Relaxed structures from a DFT study of a free-standing (111) film of 5 cation layers cut from cubic P-43m ZrO2; with 2 × (O replaced by NH) on each face per 45 Å² cell

They can include metastable forms, forms that only their symmetry keeps from distorting, and reference structures, such as a clean host or a free molecule. Many lattices were held, and may come from another functional. Learned potentials proposed many of the starting structures, and made any amorphous part.

A film (4 H, 4 N, 36 O and 20 Zr atoms), relaxed in r2SCAN+rVV10:
64
Lattice="7.2178 0 0 3.6089 6.2508 0 0 0 29.9" pbc="T T F"
H 1.494 1.199 6.977
H 3.313 4.346 6.976
N 1.583 1.16 7.995
N 3.391 4.289 7.994
O 5.412 1.037 8.357
O 7.208 4.165 8.362
Zr 7.112 2.137 9.028
Zr 8.917 5.263 9.029
Zr 3.488 2.147 9.064
Zr 5.3 5.267 9.073
O 3.334 0.16 9.705
O 5.129 3.275 9.711
O 1.862 3.089 9.911
O 3.658 6.214 9.914
O 7.003 2.217 11.096
O 8.792 5.32 11.1
O 3.679 2.033 11.371
O 5.501 5.154 11.351
Zr 3.549 0.031 11.962
Zr 7.157 0.029 11.986
Zr 5.349 3.15 11.964
Zr 8.963 3.153 11.997
O 1.578 1.152 12.599
O 3.399 4.295 12.588
O 5.531 0.973 12.838
O 7.316 4.099 12.857
O 3.442 0.135 14.058
O 5.204 3.197 14.066
O 1.97 3.029 14.32
O 3.733 6.167 14.357
Zr 1.795 1.035 14.944
Zr 5.399 1.044 14.943
Zr 3.603 4.171 14.947
Zr 7.206 4.168 14.934
O 7.069 2.19 15.54
O 8.841 5.279 15.559
O 3.752 1.983 15.843
O 5.596 5.11 15.785
O 1.639 1.045 17.046
O 3.527 4.295 17.035
O 5.632 0.919 17.245
O 7.355 4.068 17.326
Zr 3.646 2.05 17.917
Zr 7.252 2.059 17.891
Zr 5.429 5.194 17.913
Zr 9.049 5.18 17.899
O 3.541 0.085 18.524
O 5.288 3.134 18.565
O 2.017 3.016 18.7
O 3.752 6.142 18.828
O 7.227 2.208 19.968
O 8.877 5.136 19.982
O 5.687 5.067 20.082
O 3.728 1.974 20.236
Zr 1.875 3.101 20.815
Zr 5.499 3.084 20.783
Zr 7.274 6.192 20.815
Zr 3.627 6.207 20.891
O 3.615 4.215 21.528
O 5.604 0.935 21.631
N 1.758 0.989 21.769
N 7.323 4.072 21.904
H 1.679 1.036 22.789
H 7.343 4.018 22.924

A film (4 H, 4 N, 36 O and 20 Zr atoms), relaxed in r2SCAN+rVV10:
64
Lattice="7.2178 0 0 3.6089 6.2508 0 0 0 29.9" pbc="T T F"
H 5.558 0.938 6.995
H 5.602 2.53 6.994
N 5.558 1.734 7.633
O 3.808 4.328 8.247
O 1.815 0.955 8.291
O 7.23 4.215 8.326
Zr 5.521 5.275 8.965
Zr 3.722 2.158 9.13
Zr 7.405 2.157 9.132
Zr 9.141 5.023 9.171
O 4.028 0.198 9.635
N 1.983 3.124 9.738
O 7.013 0.139 9.83
O 5.442 3.035 9.923
O 5.611 5.434 10.992
O 7.41 2.182 11.242
O 3.578 2.023 11.401
O 8.975 5.118 11.372
Zr 0.061 0.028 11.953
Zr 3.687 0.007 11.98
Zr 1.887 3.1 11.969
Zr 5.485 3.098 12.009
O 5.606 1.108 12.605
O 3.877 4.298 12.585
O 7.066 4.167 12.837
O 1.727 0.935 12.851
O 3.803 0.103 14.076
O 1.991 3.236 14.065
O 5.278 3.011 14.337
O 10.689 6.156 14.336
Zr 1.825 1.029 14.94
Zr 3.631 4.161 14.939
Zr 7.237 4.165 14.935
Zr 5.433 1.02 14.957
O 7.396 2.17 15.544
O 5.584 5.287 15.543
O 3.441 1.979 15.825
O 8.857 5.105 15.824
O 5.549 1.105 17.042
O 3.742 4.233 17.032
O 1.612 0.911 17.291
O 7.027 4.041 17.289
Zr 3.575 2.047 17.918
Zr 7.189 2.05 17.891
Zr 5.38 5.17 17.894
Zr 8.99 5.172 17.922
O 3.715 0.045 18.521
O 1.911 3.17 18.52
O 5.215 3 18.785
O 10.631 6.12 18.788
O 7.298 2.115 19.969
O 5.495 5.239 19.971
O 3.356 1.921 20.175
O 8.769 5.046 20.174
Zr 8.933 3.057 20.811
Zr 7.13 6.184 20.81
Zr 5.337 3.066 20.856
Zr 10.75 6.19 20.858
O 5.436 1.038 21.523
O 3.631 4.164 21.524
N 1.612 0.915 21.887
N 7.026 4.039 21.888
H 1.531 0.869 22.906
H 6.945 3.992 22.906

A film (4 H, 4 N, 36 O and 20 Zr atoms), relaxed in r2SCAN+rVV10:
64
Lattice="7.2178 0 0 3.6089 6.2508 0 0 0 29.9" pbc="T T F"
H 5.578 1.184 6.981
H 7.126 4.168 7.116
N 5.554 1.133 8.001
N 7.206 4.215 8.136
O 3.836 4.268 8.276
O 1.844 0.991 8.374
Zr 5.467 5.25 9.014
Zr 3.73 2.124 9.119
Zr 7.323 2.103 9.09
Zr 9.113 5.265 9.092
O 1.957 3.231 9.668
O 3.914 0.137 9.821
O 7.108 0.068 9.921
O 5.459 2.997 9.935
O 5.59 5.313 11.077
O 7.465 2.186 11.205
O 3.52 2.072 11.337
O 8.992 5.121 11.378
Zr 0.062 0.025 12.005
Zr 3.659 0.012 11.989
Zr 5.483 3.145 12.012
Zr 1.876 3.155 11.983
O 5.584 1.137 12.576
O 3.862 4.285 12.658
O 1.761 0.91 12.866
O 7.09 4.16 12.853
O 3.827 0.091 14.117
O 1.982 3.221 14.057
O 10.681 6.178 14.339
O 5.302 3.017 14.359
Zr 1.833 1.036 14.953
Zr 5.435 1.039 14.964
Zr 3.627 4.163 14.953
Zr 7.242 4.171 14.955
O 5.572 5.29 15.541
O 7.418 2.175 15.58
O 3.438 2.007 15.829
O 8.894 5.07 15.84
O 5.548 1.106 17.042
O 3.766 4.228 17.06
O 1.636 0.911 17.309
O 7.03 4.054 17.295
Zr 3.586 2.054 17.932
Zr 7.198 2.053 17.899
Zr 5.39 5.177 17.909
Zr 9.002 5.173 17.934
O 3.736 0.049 18.545
O 1.913 3.172 18.525
O 5.24 2.988 18.8
O 10.638 6.135 18.793
O 7.319 2.114 19.984
O 5.502 5.244 19.981
O 3.366 1.929 20.182
O 8.791 5.046 20.191
Zr 8.944 3.058 20.83
Zr 7.148 6.189 20.819
Zr 5.351 3.067 20.868
Zr 10.766 6.192 20.865
O 5.446 1.04 21.532
O 3.651 4.167 21.539
N 1.63 0.916 21.901
N 7.04 4.043 21.898
H 1.554 0.858 22.919
H 6.952 4.006 22.916

A film (4 H, 4 N, 36 O and 20 Zr atoms), relaxed in r2SCAN+rVV10:
64
Lattice="7.2178 0 0 3.6089 6.2508 0 0 0 29.9" pbc="T T F"
H 5.122 1.197 6.987
H 6.925 4.323 6.987
N 5.203 1.15 8.005
N 7.008 4.275 8.005
O 1.808 1.026 8.368
O 3.612 4.151 8.368
Zr 3.512 2.125 9.036
Zr 5.317 5.25 9.037
Zr 7.109 2.131 9.08
Zr 8.914 5.257 9.08
O 6.947 0.142 9.717
O 8.75 3.268 9.717
O 5.476 3.076 9.922
O 7.28 6.201 9.923
O 3.394 2.194 11.106
O 5.199 5.32 11.107
O 7.307 2.018 11.37
O 9.111 5.144 11.37
Zr 3.559 0.016 12
Zr 7.165 0.016 11.971
Zr 5.363 3.141 12
Zr 8.969 3.141 11.971
O 5.203 1.15 12.6
O 7.008 4.275 12.6
O 1.923 0.961 12.858
O 3.727 4.086 12.858
O 7.036 0.092 14.068
O 8.84 3.217 14.068
O 5.573 3.021 14.349
O 7.378 6.147 14.349
Zr 1.802 1.032 14.945
Zr 3.607 4.158 14.945
Zr 5.416 1.029 14.955
Zr 7.221 4.155 14.955
O 3.45 2.164 15.551
O 5.254 5.289 15.551
O 7.399 1.966 15.833
O 9.204 5.091 15.832
O 5.294 1.096 17.043
O 7.1 4.224 17.043
O 2.015 0.908 17.3
O 3.819 4.033 17.301
Zr 3.659 2.042 17.899
Zr 7.27 2.039 17.929
Zr 5.464 5.167 17.899
Zr 9.074 5.165 17.929
O 7.129 0.039 18.53
O 8.933 3.163 18.53
O 5.628 2.988 18.793
O 7.432 6.114 18.795
O 3.548 2.108 19.977
O 5.351 5.23 19.978
O 7.488 1.914 20.184
O 9.295 5.039 20.182
Zr 1.913 3.05 20.819
Zr 3.718 6.175 20.82
Zr 5.511 3.058 20.863
Zr 7.316 6.183 20.865
O 5.41 1.03 21.533
O 7.216 4.157 21.532
N 2.016 0.907 21.894
N 3.82 4.033 21.895
H 2.097 0.86 22.913
H 3.903 3.985 22.913
